Relaxed surfaces of Ac11Cr4ThN20 (P4)

Miller indices refer to the conventional cell with roughly a = 7.1 Å, c = 11.6 Å. A slab's termination, or an adsorbate's site, needn't be the most stable one. Unless it was free, the lattice is the bulk crystal's, which may come from another functional.

A (100) slab with Ac20Cr4N22 beyond the crystal's formula (Ac42Cr12N62Th2), relaxed in r2SCAN:
118
Lattice="11.5142 0 0 0 14.2437 0 0 0 27.9161" pbc="T T F"
Ac 10.192 13.062 7.71
Ac 2.525 1.203 8.082
Ac 8.527 5.856 8.18
Ac 2.916 8.351 8.205
N 0.926 13.634 8.169
Ac 8.387 9.557 9.036
Ac 8.79 2.228 9.119
Ac 2.835 4.722 9.06
Ac 2.547 12.046 9.075
N 10.308 11.169 9.182
N 1.068 2.55 9.476
N 4.513 2.783 9.457
N 10.354 4.662 9.494
N 4.626 9.597 9.528
N 6.745 4.802 9.592
N 1.047 9.302 9.608
N 6.579 11.875 9.596
N 9.368 14.238 9.727
N 3.195 6.862 10.118
N 8.746 7.334 10.073
N 3.144 14.168 10.191
Cr 11.476 10.508 10.345
Cr 5.789 3.516 10.396
Cr 11.493 3.645 10.394
Cr 5.674 10.704 10.446
Ac 5.684 14.206 10.513
Ac 11.405 7.062 10.621
Ac 5.761 7.228 10.608
Ac 0.149 0.208 10.71
N 7.025 2.294 10.858
N 1.1 11.662 11.135
N 1.142 4.64 11.248
N 6.87 9.733 11.295
N 10.418 2.687 11.426
Ac 8.676 12.064 11.408
N 10.43 9.811 11.542
Ac 2.84 9.438 11.65
N 4.639 11.492 11.636
Ac 2.975 2.366 11.685
Ac 8.546 4.791 11.655
N 4.979 4.171 11.819
Ac 2.935 5.82 12.708
Ac 8.641 8.473 12.717
Ac 2.865 12.949 12.722
Ac 8.601 1.341 12.787
N 6.88 6.365 12.826
N 6.908 13.453 12.8
N 1.07 7.991 12.903
N 10.403 13.293 12.938
N 1.083 1.019 13.048
N 10.415 6.096 13.01
N 4.774 1.143 13.124
N 4.748 8.239 13.08
Th 5.749 10.688 13.755
N 8.035 3.53 13.919
N 2.654 10.651 13.935
Cr 5.814 0 13.958
Cr 11.492 0 13.958
Ac 0.096 3.541 13.964
N 2.654 3.593 13.981
Cr 5.812 7.122 13.958
Cr 11.506 7.122 13.958
Ac 0.096 10.703 13.952
N 8.035 10.714 13.997
Th 5.749 3.555 14.161
N 4.748 6.005 14.837
N 4.774 13.101 14.792
N 10.415 8.148 14.906
N 1.083 13.225 14.868
N 10.403 0.951 14.978
N 1.07 6.252 15.013
N 6.908 0.79 15.117
N 6.88 7.878 15.09
Ac 8.601 12.903 15.129
Ac 2.865 1.295 15.194
Ac 8.641 5.771 15.199
Ac 2.935 8.424 15.208
N 4.979 10.073 16.097
Ac 2.975 11.878 16.231
N 4.639 2.751 16.28
Ac 2.84 4.805 16.266
Ac 8.546 9.452 16.261
N 10.43 4.432 16.375
Ac 8.676 2.18 16.508
N 10.418 11.557 16.49
N 6.87 4.511 16.621
N 1.142 9.603 16.669
N 1.1 2.582 16.781
N 7.025 11.949 17.058
Ac 0.149 14.036 17.206
Ac 5.761 7.016 17.308
Ac 11.405 7.182 17.295
Ac 5.684 0.037 17.403
Cr 5.674 3.54 17.471
Cr 11.493 10.599 17.522
Cr 5.789 10.728 17.52
Cr 11.476 3.736 17.571
N 3.144 0.076 17.726
N 8.746 6.909 17.843
N 3.195 7.382 17.798
N 9.368 0.006 18.189
N 6.579 2.369 18.32
N 1.047 4.942 18.308
N 6.745 9.442 18.324
N 4.626 4.646 18.388
N 10.354 9.582 18.422
N 1.068 11.693 18.44
N 4.513 11.46 18.46
N 10.308 3.074 18.734
Ac 2.547 2.198 18.842
Ac 8.79 12.016 18.797
Ac 8.387 4.686 18.88
Ac 2.835 9.522 18.857
N 0.926 0.61 19.747
Ac 2.916 5.893 19.711
Ac 8.527 8.387 19.736
Ac 2.525 13.041 19.834
Ac 10.192 1.182 20.206

A (100) slab with Ac8Cr2N10 beyond the crystal's formula (Ac19Cr6N30Th), relaxed in r2SCAN:
56
Lattice="7.1219 0 0 0 11.5142 0 0 0 27.5069" pbc="T T F"
Ac 1.354 8.64 7.978
Ac 5.83 2.861 8.169
Ac 4.837 8.742 8.972
N 4.697 4.72 9.337
N 2.458 6.848 9.306
N 2.591 10.435 9.271
N 4.912 0.893 9.419
N 7.065 8.897 9.884
N 7.076 3.057 10.098
Cr 3.634 5.805 10.187
Cr 3.644 11.498 10.236
Ac 0.168 0.045 10.444
Ac 7.091 5.696 10.353
N 4.714 7.004 10.891
N 2.705 1.026 11.248
N 4.461 10.333 11.275
Ac 4.69 2.891 11.41
N 2.844 4.93 11.486
Ac 2.338 8.584 11.459
Ac 1.284 2.931 12.426
Ac 5.833 8.63 12.519
N 0.766 6.849 12.614
N 6.204 1.088 12.733
N 1.008 10.462 12.794
N 5.974 4.757 12.922
Cr 0 0.027 13.753
Ac 3.561 0.126 13.753
N 3.561 2.828 13.753
Th 3.561 5.675 13.753
Cr 0 5.791 13.753
N 3.561 8.026 13.753
N 1.148 4.757 14.585
N 6.114 10.462 14.713
N 0.918 1.088 14.773
N 6.356 6.849 14.893
Ac 1.289 8.63 14.988
Ac 5.838 2.931 15.08
N 4.277 4.93 16.021
Ac 4.784 8.584 16.048
Ac 2.432 2.891 16.097
N 2.661 10.333 16.232
N 4.417 1.026 16.259
N 2.408 7.004 16.616
Ac 6.954 0.045 17.063
Ac 0.031 5.696 17.154
Cr 3.488 5.805 17.32
Cr 3.478 11.498 17.271
N 0.046 3.057 17.409
N 0.056 8.897 17.623
N 2.209 0.893 18.088
N 2.425 4.72 18.17
N 4.664 6.848 18.201
N 4.53 10.435 18.236
Ac 2.285 8.742 18.535
Ac 1.292 2.861 19.338
Ac 5.768 8.64 19.529

A (100) slab with Ac14Cr4N20 beyond the crystal's formula (Ac36Cr12N60Th2), relaxed in r2SCAN:
110
Lattice="11.5142 0 0 0 14.2437 0 0 0 27.5069" pbc="T T F"
Ac 2.614 8.578 7.971
Ac 3.262 4.885 8.659
Ac 9.078 2.142 8.819
Ac 3.244 12.31 8.849
Ac 9.117 9.233 8.85
N 0.594 9.221 9.242
N 0.122 2.072 9.292
N 5.83 5.137 9.268
N 4.375 9.856 9.294
N 10.567 11.718 9.301
N 5.802 12.286 9.262
N 4.594 2.677 9.409
N 10.37 4.527 9.41
N 3.201 7.01 9.811
Cr 5.635 10.81 10.097
N 9.037 0.29 10.212
Cr 11.444 3.501 10.219
Cr 5.707 3.707 10.18
N 9.099 7.409 10.217
Cr 0.021 10.655 10.179
Ac 5.767 7.428 10.334
N 7.135 9.869 10.33
N 3.328 14.055 10.312
Ac 5.826 0.361 10.391
Ac 0.065 6.841 10.376
Ac 0.014 14.019 10.41
N 7.221 2.824 10.503
N 1.438 4.391 10.627
N 1.397 11.554 10.853
Ac 8.591 12.074 11.166
Ac 2.888 2.26 11.307
Ac 8.634 4.943 11.267
N 10.412 10.084 11.399
Ac 2.88 9.441 11.47
N 10.456 3.04 11.605
N 4.814 4.154 11.65
N 4.822 11.239 11.609
Ac 2.969 5.74 12.463
Ac 8.716 8.534 12.519
Ac 8.728 1.428 12.565
N 6.898 6.427 12.564
N 1.127 7.916 12.626
Ac 2.985 12.91 12.557
N 6.948 13.542 12.57
N 1.107 0.848 12.677
N 10.518 13.172 12.828
N 4.901 1.204 12.93
N 10.559 6.006 12.883
N 4.823 8.285 12.907
N 2.64 3.6 13.716
Ac 0.091 10.703 13.685
N 7.99 10.682 13.673
Cr 0.057 0 13.753
Cr 5.909 0 13.753
Ac 0.091 3.54 13.822
Th 5.719 3.548 13.755
N 7.99 3.562 13.834
Cr 0.07 7.122 13.753
Cr 5.865 7.122 13.753
N 2.64 10.643 13.791
Th 5.719 10.696 13.752
N 4.823 5.959 14.6
N 10.559 8.238 14.624
N 4.901 13.04 14.577
N 10.518 1.072 14.679
N 1.107 13.396 14.83
N 6.948 0.702 14.937
N 1.127 6.327 14.881
N 6.898 7.817 14.943
Ac 8.728 12.815 14.942
Ac 2.985 1.334 14.95
Ac 8.716 5.71 14.988
Ac 2.969 8.504 15.044
N 4.822 3.004 15.898
N 4.814 10.09 15.857
N 10.456 11.204 15.902
Ac 2.88 4.803 16.037
N 10.412 4.159 16.108
Ac 8.634 9.3 16.239
Ac 2.888 11.983 16.2
Ac 8.591 2.17 16.34
N 1.397 2.689 16.654
N 1.438 9.852 16.88
N 7.221 11.42 17.004
Ac 0.014 0.224 17.097
Ac 0.065 7.403 17.131
Ac 5.826 13.883 17.116
N 3.328 0.189 17.195
N 7.135 4.375 17.176
Ac 5.767 6.816 17.173
Cr 0.021 3.589 17.328
N 9.099 6.834 17.29
Cr 5.707 10.536 17.327
Cr 11.444 10.743 17.288
N 9.037 13.954 17.295
Cr 5.635 3.433 17.41
N 3.201 7.233 17.696
N 10.37 9.717 18.096
N 4.594 11.566 18.098
N 5.802 1.958 18.245
N 10.567 2.526 18.206
N 4.375 4.388 18.213
N 5.83 9.106 18.239
N 0.122 12.172 18.215
N 0.594 5.023 18.265
Ac 3.244 1.933 18.658
Ac 9.117 5.01 18.656
Ac 9.078 12.102 18.688
Ac 3.262 9.358 18.848
Ac 2.614 5.666 19.536

A (100) slab with Ac12Cr4N18 beyond the crystal's formula (Ac34Cr12N58Th2), relaxed in r2SCAN:
106
Lattice="11.5142 0 0 0 14.2437 0 0 0 25.4478" pbc="T T F"
Ac 3.307 5.062 7.752
Ac 9.131 9.195 7.765
Ac 3.258 12.14 7.801
Ac 9 2.034 7.854
N 0.058 2.021 8.002
N 5.819 12.257 8.225
N 5.922 5.122 8.319
N 0.152 9.176 8.296
N 4.558 2.7 8.352
N 4.553 9.817 8.379
N 10.427 11.668 8.361
Cr 0.074 3.329 9.056
Cr 5.694 10.815 9.134
N 9.094 0.245 9.232
Cr 5.69 3.657 9.166
N 3.344 6.867 9.224
N 9.16 7.337 9.154
Cr 11.463 10.621 9.198
N 3.288 13.978 9.209
Ac 5.775 7.48 9.305
Ac 0.071 13.975 9.331
Ac 5.745 0.281 9.36
N 1.482 4.345 9.41
Ac 0.099 6.914 9.424
N 7.206 9.909 9.429
N 7.163 2.728 9.51
N 1.455 11.494 9.628
N 10.287 3.182 10.155
Ac 8.488 5 10.211
Ac 8.633 12.055 10.203
Ac 2.895 2.242 10.279
Ac 2.893 9.373 10.31
N 4.797 4.08 10.643
N 10.455 10.177 10.57
N 4.798 11.267 10.61
Ac 8.684 1.422 11.496
Ac 3.001 5.742 11.494
N 6.92 6.483 11.513
Ac 8.727 8.551 11.508
Ac 2.936 12.868 11.512
N 1.053 0.815 11.59
N 1.118 7.943 11.615
N 6.933 13.527 11.559
N 10.547 6.029 11.818
N 4.855 1.172 11.892
N 4.857 8.35 11.939
N 10.513 13.125 11.85
Ac 0.054 3.546 12.643
Cr 0.024 0 12.724
Cr 5.877 0 12.724
N 2.539 3.55 12.686
Th 5.717 3.525 12.731
N 8.005 3.609 12.656
Cr 0.071 7.122 12.724
Cr 5.868 7.122 12.724
Th 5.717 10.719 12.717
N 8.005 10.635 12.792
Ac 0.054 10.697 12.805
N 2.539 10.694 12.762
N 4.857 5.893 13.509
N 10.513 1.119 13.598
N 10.547 8.215 13.63
N 4.855 13.072 13.555
N 1.118 6.301 13.833
N 6.933 0.717 13.888
Ac 2.936 1.376 13.936
Ac 8.727 5.693 13.94
N 6.92 7.76 13.935
N 1.053 13.428 13.858
Ac 3.001 8.501 13.954
Ac 8.684 12.821 13.952
N 4.798 2.977 14.838
N 4.797 10.164 14.805
N 10.455 4.067 14.878
Ac 2.893 4.87 15.137
Ac 8.633 2.188 15.245
Ac 8.488 9.243 15.237
Ac 2.895 12.001 15.168
N 10.287 11.061 15.293
N 1.455 2.75 15.82
N 7.163 11.516 15.938
N 7.206 4.334 16.019
Ac 0.099 7.33 16.024
N 1.482 9.898 16.038
Ac 0.071 0.269 16.117
Ac 5.775 6.764 16.143
Ac 5.745 13.963 16.088
N 3.288 0.266 16.239
Cr 11.463 3.623 16.249
N 3.344 7.377 16.224
N 9.094 13.999 16.216
Cr 5.694 3.428 16.313
N 9.16 6.907 16.294
Cr 5.69 10.587 16.282
Cr 0.074 10.914 16.392
N 10.427 2.576 17.087
N 4.553 4.427 17.069
N 5.922 9.122 17.129
N 4.558 11.544 17.096
N 5.819 1.987 17.223
N 0.152 5.068 17.151
N 0.058 12.223 17.446
Ac 3.258 2.104 17.647
Ac 9 12.21 17.594
Ac 9.131 5.048 17.683
Ac 3.307 9.182 17.696

A (100) slab with Ac6Cr2N10 beyond the crystal's formula (Ac17Cr6N30Th), relaxed in r2SCAN:
54
Lattice="7.1219 0 0 0 11.5142 0 0 0 25.4478" pbc="T T F"
Ac 2.069 3.266 7.805
Ac 4.992 9.076 7.791
N 5.04 0.115 8.235
N 1.978 5.828 8.231
N 2.535 10.418 8.338
N 4.434 4.566 8.356
Cr 3.429 5.691 9.126
N 0.254 3.33 9.215
N 6.812 9.079 9.195
Cr 3.605 11.449 9.155
Ac 6.795 5.792 9.332
Ac 0.227 0.032 9.361
N 4.313 7.201 9.439
N 2.763 1.447 9.626
Ac 2.164 8.617 10.193
Ac 4.875 2.895 10.277
N 4.061 10.421 10.512
N 3 4.795 10.599
Ac 1.367 2.973 11.501
N 0.687 6.916 11.536
Ac 5.676 8.716 11.511
N 6.288 1.102 11.621
N 1.086 10.55 11.818
N 5.929 4.87 11.906
Cr 0 0.065 12.724
Ac 3.561 0.115 12.724
N 3.561 2.638 12.724
Th 3.561 5.693 12.724
Cr 0 5.885 12.724
N 3.561 7.969 12.724
N 1.193 4.87 13.542
N 6.036 10.55 13.63
N 0.833 1.102 13.826
Ac 5.754 2.973 13.946
N 6.435 6.916 13.911
Ac 1.446 8.716 13.937
N 4.122 4.795 14.849
N 3.061 10.421 14.936
Ac 2.247 2.895 15.171
Ac 4.958 8.617 15.255
N 4.359 1.447 15.822
N 2.808 7.201 16.009
Ac 6.895 0.032 16.086
Ac 0.327 5.792 16.116
N 6.868 3.33 16.233
Cr 3.693 5.691 16.322
N 0.31 9.079 16.253
Cr 3.517 11.449 16.293
N 2.687 4.566 17.092
N 4.587 10.418 17.11
N 2.082 0.115 17.213
N 5.144 5.828 17.216
Ac 5.053 3.266 17.643
Ac 2.13 9.076 17.657

A (100) slab with Ac10Cr2N10 beyond the crystal's formula (Ac21Cr6N30Th), relaxed in r2SCAN:
58
Lattice="7.1219 0 0 0 11.5142 0 0 0 27.5069" pbc="T T F"
Ac 1.276 8.642 7.948
Ac 5.857 2.879 7.957
Ac 2.361 2.826 8.926
Ac 4.778 8.683 8.954
N 4.42 4.538 9.221
N 2.588 10.383 9.212
N 4.716 1.086 9.285
N 2.357 6.807 9.329
N 0.154 3.157 9.915
N 7.02 8.882 9.915
Cr 3.574 0 10.16
Cr 3.553 5.767 10.176
Ac 7.088 5.779 10.38
Ac 0.029 11.484 10.426
N 4.675 6.948 10.857
N 2.535 1.176 11.008
N 4.464 10.434 11.231
Ac 2.318 8.612 11.449
Ac 4.798 2.901 11.453
N 2.773 4.817 11.451
Ac 1.29 2.922 12.504
Ac 5.817 8.636 12.519
N 0.779 6.894 12.624
N 6.223 1.092 12.705
N 1.032 10.444 12.808
N 5.98 4.773 12.89
Cr 0 0.015 13.753
Ac 3.561 0.136 13.753
N 3.561 2.691 13.753
Th 3.561 5.711 13.753
Cr 0 5.817 13.753
N 3.561 7.991 13.753
N 1.142 4.773 14.616
N 6.09 10.444 14.699
N 0.899 1.092 14.802
N 6.343 6.894 14.883
Ac 5.831 2.922 15.003
Ac 1.305 8.636 14.988
Ac 2.323 2.901 16.054
N 4.348 4.817 16.056
Ac 4.803 8.612 16.058
N 2.657 10.434 16.276
N 4.587 1.176 16.498
N 2.447 6.948 16.65
Ac 0.034 5.779 17.127
Ac 7.093 11.484 17.081
Cr 3.547 0 17.347
Cr 3.569 5.767 17.331
N 6.968 3.157 17.592
N 0.102 8.882 17.592
N 2.405 1.086 18.222
N 4.765 6.807 18.178
N 2.702 4.538 18.285
N 4.534 10.383 18.294
Ac 4.761 2.826 18.581
Ac 2.344 8.683 18.553
Ac 1.265 2.879 19.55
Ac 5.846 8.642 19.559

A (100) slab with Ac6Cr2N6 beyond the crystal's formula (Ac28Cr10N46Th2), relaxed in r2SCAN:
86
Lattice="7.1219 0 0 0 11.5142 0 0 0 34.6229" pbc="T T F"
Ac 1.413 8.768 7.939
Ac 4.879 8.804 8.957
N 2.656 10.43 9.271
N 2.409 6.938 9.357
N 5 0.72 9.629
N 7.107 9.006 9.83
Cr 3.524 6.028 10.332
Cr 3.677 11.465 10.326
Ac 0.186 0.016 10.481
Ac 0.175 5.825 10.465
N 4.956 6.917 10.66
N 2.737 1.084 11.258
Ac 4.676 2.897 11.278
N 4.377 10.285 11.442
N 2.842 4.928 11.463
Ac 2.301 8.669 11.51
Ac 1.368 2.906 12.571
Ac 5.804 8.594 12.573
N 6.244 1.118 12.716
N 6.285 4.616 12.668
N 0.775 6.93 12.663
N 0.978 10.433 12.822
N 3.614 2.808 13.743
Cr 0.03 5.738 13.719
N 3.564 7.998 13.743
Cr 7.101 0.014 13.775
Ac 3.594 0.115 13.769
Th 3.475 5.737 13.982
N 1.241 4.757 14.55
N 6.036 10.457 14.662
N 0.941 1.044 14.797
N 6.163 6.677 14.797
Ac 5.872 2.889 14.953
Ac 1.236 8.628 15.023
Ac 2.286 2.848 16.109
Ac 4.818 8.609 16.088
N 4.398 4.689 16.197
N 2.666 10.414 16.26
N 4.599 1.052 16.396
N 2.52 6.793 16.392
N 0 3.154 17.311
Ac 0 5.726 17.311
Cr 3.561 5.735 17.311
N 0 8.771 17.311
Ac 0 11.464 17.311
Cr 3.561 11.496 17.311
N 2.523 1.052 18.227
N 4.602 6.793 18.231
N 2.724 4.689 18.426
N 4.455 10.414 18.363
Ac 4.836 2.848 18.514
Ac 2.304 8.609 18.535
Ac 5.886 8.628 19.599
Ac 1.25 2.889 19.67
N 6.181 1.044 19.826
N 0.959 6.677 19.826
N 1.086 10.457 19.961
N 5.881 4.757 20.073
Th 3.647 5.737 20.64
Cr 0.021 0.014 20.848
Ac 3.528 0.115 20.854
N 3.507 2.808 20.88
Cr 7.092 5.738 20.904
N 3.558 7.998 20.88
N 6.144 10.433 21.801
N 0.877 1.118 21.907
N 0.837 4.616 21.955
N 6.347 6.93 21.96
Ac 1.317 8.594 22.05
Ac 5.754 2.906 22.052
Ac 4.821 8.669 23.113
N 4.28 4.928 23.16
N 2.745 10.285 23.181
Ac 2.446 2.897 23.345
N 4.385 1.084 23.365
N 2.166 6.917 23.963
Ac 6.936 0.016 24.142
Ac 6.947 5.825 24.158
Cr 3.598 6.028 24.291
Cr 3.445 11.465 24.297
N 0.015 9.006 24.793
N 2.122 0.72 24.994
N 4.713 6.938 25.266
N 4.466 10.43 25.352
Ac 2.243 8.804 25.666
Ac 5.709 8.768 26.684

A (100) slab with Ac22Cr6N26 beyond the crystal's formula (Ac44Cr14N66Th2), relaxed in r2SCAN:
126
Lattice="7.1219 0 0 0 23.0285 0 0 0 31.7709" pbc="T T F"
N 1.418 10.502 8.297
Cr 0.179 11.374 9.018
Ac 3.582 11.446 9.035
Ac 1.206 8.528 9.879
N 6.256 10.32 9.907
N 0.749 12.751 9.898
Ac 5.928 14.507 10.001
Ac 5.871 2.973 10.099
Ac 1.262 20.098 10.09
Ac 2.38 2.893 11.117
Ac 4.871 8.525 11.109
Ac 2.276 14.454 11.087
Ac 4.763 20.219 11.089
N 2.77 10.278 11.19
N 4.462 12.738 11.211
N 2.556 21.911 11.327
N 4.663 1.104 11.382
N 4.499 16.203 11.423
N 4.715 4.737 11.476
N 2.537 6.797 11.455
N 2.338 18.306 11.494
N 0.141 2.847 12.016
N 6.997 20.366 12.021
Cr 3.562 11.535 12.237
N 0.037 14.713 12.203
Cr 3.562 0.013 12.265
N 7.073 8.482 12.26
Ac 7.077 11.527 12.279
Cr 3.561 5.756 12.385
Cr 3.549 17.308 12.362
Ac 0.024 0.025 12.541
Ac 6.995 17.301 12.529
Ac 0.102 5.78 12.565
N 2.45 12.599 13.095
N 4.623 18.521 13.058
N 2.545 1.132 13.161
N 2.556 4.569 13.215
N 4.577 10.507 13.254
N 4.475 21.947 13.31
N 4.401 6.802 13.527
Ac 2.311 8.708 13.498
Ac 4.813 2.91 13.59
Ac 4.795 14.409 13.56
N 2.802 16.337 13.635
Ac 2.305 20.135 13.574
Ac 5.881 8.714 14.633
Ac 1.275 14.395 14.64
Ac 1.304 2.892 14.665
Ac 5.808 20.173 14.652
N 6.217 1.073 14.837
N 6.249 4.677 14.825
N 0.771 18.409 14.756
N 6.203 12.627 14.862
N 1.028 21.969 14.933
N 1.084 6.799 14.976
N 1.034 10.476 14.958
N 5.965 16.305 15.04
Cr 0 0.009 15.885
Ac 3.561 0.12 15.885
N 3.561 2.648 15.885
Cr 0 5.752 15.885
Th 3.561 6.156 15.885
N 3.561 8.379 15.885
Cr 0 11.553 15.885
Ac 3.561 11.607 15.885
N 3.561 14.179 15.885
Th 3.561 17.234 15.885
Cr 0 17.338 15.885
N 3.561 19.567 15.885
N 1.157 16.305 16.731
N 6.037 6.799 16.795
N 6.088 10.476 16.813
N 6.094 21.969 16.838
N 0.904 1.073 16.934
N 0.873 4.677 16.946
N 0.919 12.627 16.909
N 6.351 18.409 17.014
Ac 5.818 2.892 17.106
Ac 1.241 8.714 17.138
Ac 5.847 14.395 17.131
Ac 1.313 20.173 17.119
N 4.319 16.337 18.136
Ac 2.309 2.91 18.181
N 2.721 6.802 18.244
Ac 2.327 14.409 18.211
Ac 4.817 20.135 18.196
Ac 4.811 8.708 18.273
N 2.545 10.507 18.517
N 2.647 21.947 18.461
N 4.577 1.132 18.61
N 4.566 4.569 18.556
N 4.672 12.599 18.675
N 2.499 18.521 18.713
Ac 7.098 0.025 19.23
Ac 7.02 5.78 19.205
Ac 0.127 17.301 19.241
Cr 3.561 5.756 19.386
Cr 3.573 17.308 19.409
Cr 3.559 0.013 19.506
N 0.049 8.482 19.511
Ac 0.045 11.527 19.492
Cr 3.56 11.535 19.534
N 7.084 14.713 19.568
N 0.125 20.366 19.75
N 6.981 2.847 19.755
N 2.407 4.737 20.294
N 4.585 6.797 20.316
N 2.623 16.203 20.348
N 4.783 18.306 20.277
N 2.459 1.104 20.389
N 4.566 21.911 20.444
N 4.352 10.278 20.581
N 2.659 12.738 20.559
Ac 4.742 2.893 20.654
Ac 2.251 8.525 20.662
Ac 4.846 14.454 20.684
Ac 2.359 20.219 20.682
Ac 1.251 2.973 21.672
Ac 5.86 20.098 21.681
Ac 1.194 14.507 21.77
Ac 5.916 8.528 21.892
N 0.866 10.32 21.864
N 6.373 12.751 21.873
Ac 3.54 11.446 22.735
Cr 6.943 11.374 22.753
N 5.704 10.502 23.474

A (100) slab with Ac18Cr4N18 beyond the crystal's formula (Ac40Cr12N58Th2), relaxed in r2SCAN:
112
Lattice="11.5142 0 0 0 14.2437 0 0 0 27.5069" pbc="T T F"
Ac 8.569 5.89 7.851
Ac 2.917 8.559 7.95
Ac 8.572 13.018 8.019
Ac 3.128 4.818 8.786
Ac 8.682 9.446 8.89
Ac 2.742 12.238 8.853
Ac 8.693 2.414 9.009
N 10.28 4.564 9.127
N 10.432 11.761 9.23
N 4.764 2.639 9.326
N 6.836 4.814 9.29
N 0.964 9.454 9.267
N 4.26 10.251 9.25
N 6.662 12.075 9.434
N 3.262 7.054 9.79
N 8.924 7.236 9.867
N 8.888 0.154 9.964
Cr 11.506 10.658 10.144
Cr 5.804 3.639 10.204
Cr 11.386 3.729 10.152
Cr 5.686 10.79 10.213
N 3.213 13.989 10.254
Ac 5.722 0.244 10.374
Ac 5.807 7.106 10.399
Ac 11.498 7.191 10.356
Ac 11.403 14.031 10.512
N 1.406 4.482 10.57
N 6.901 9.538 10.586
N 1.215 11.644 11.015
N 6.971 2.642 11.1
N 10.4 9.791 11.197
Ac 2.851 2.252 11.304
N 10.476 2.769 11.257
N 4.738 4.496 11.327
Ac 8.664 4.869 11.44
Ac 8.483 11.918 11.447
Ac 2.929 9.492 11.474
N 4.986 11.294 11.735
Ac 8.653 1.335 12.549
Ac 2.86 5.812 12.452
Ac 8.612 8.433 12.493
Ac 2.991 12.916 12.574
N 6.909 13.555 12.588
N 1.08 0.881 12.69
N 6.908 6.284 12.673
N 1.096 8.006 12.672
N 10.478 6.065 12.837
N 10.442 13.199 12.794
N 4.781 1.162 12.893
N 4.755 8.251 12.894
Th 5.749 3.631 13.519
N 2.606 3.594 13.626
Ac 0.098 10.725 13.648
N 8.031 10.658 13.662
Cr 0.026 0 13.753
Cr 5.832 0 13.753
N 8.031 3.586 13.845
Cr 0.035 7.122 13.753
Cr 5.78 7.122 13.753
Ac 0.098 3.518 13.858
N 2.606 10.65 13.881
Th 5.749 10.613 13.988
N 4.755 5.992 14.612
N 4.781 13.082 14.613
N 10.442 1.045 14.713
N 10.478 8.179 14.67
N 1.096 6.238 14.835
N 6.908 7.96 14.834
N 1.08 13.363 14.816
N 6.909 0.688 14.919
Ac 2.991 1.327 14.933
Ac 8.612 5.811 15.014
Ac 8.653 12.909 14.958
Ac 2.86 8.432 15.055
N 4.986 2.95 15.772
Ac 2.929 4.752 16.033
Ac 8.483 2.325 16.06
Ac 8.664 9.374 16.067
N 4.738 9.747 16.18
N 10.476 11.474 16.25
Ac 2.851 11.992 16.203
N 10.4 4.453 16.31
N 6.971 11.601 16.406
N 1.215 2.6 16.492
N 6.901 4.706 16.921
N 1.406 9.762 16.937
Ac 11.403 0.213 16.995
Ac 5.807 7.138 17.108
Ac 5.722 14 17.133
Ac 11.498 7.053 17.151
N 3.213 0.255 17.253
Cr 5.686 3.453 17.293
Cr 5.804 10.605 17.303
Cr 11.506 3.586 17.363
Cr 11.386 10.515 17.354
N 8.888 14.09 17.542
N 8.924 7.008 17.639
N 3.262 7.19 17.717
N 6.662 2.169 18.073
N 0.964 4.79 18.24
N 6.836 9.43 18.217
N 4.764 11.605 18.181
N 10.432 2.483 18.277
N 4.26 3.993 18.257
N 10.28 9.68 18.38
Ac 8.693 11.83 18.498
Ac 8.682 4.798 18.617
Ac 2.742 2.006 18.654
Ac 3.128 9.425 18.721
Ac 8.572 1.226 19.488
Ac 2.917 5.685 19.557
Ac 8.569 8.354 19.656
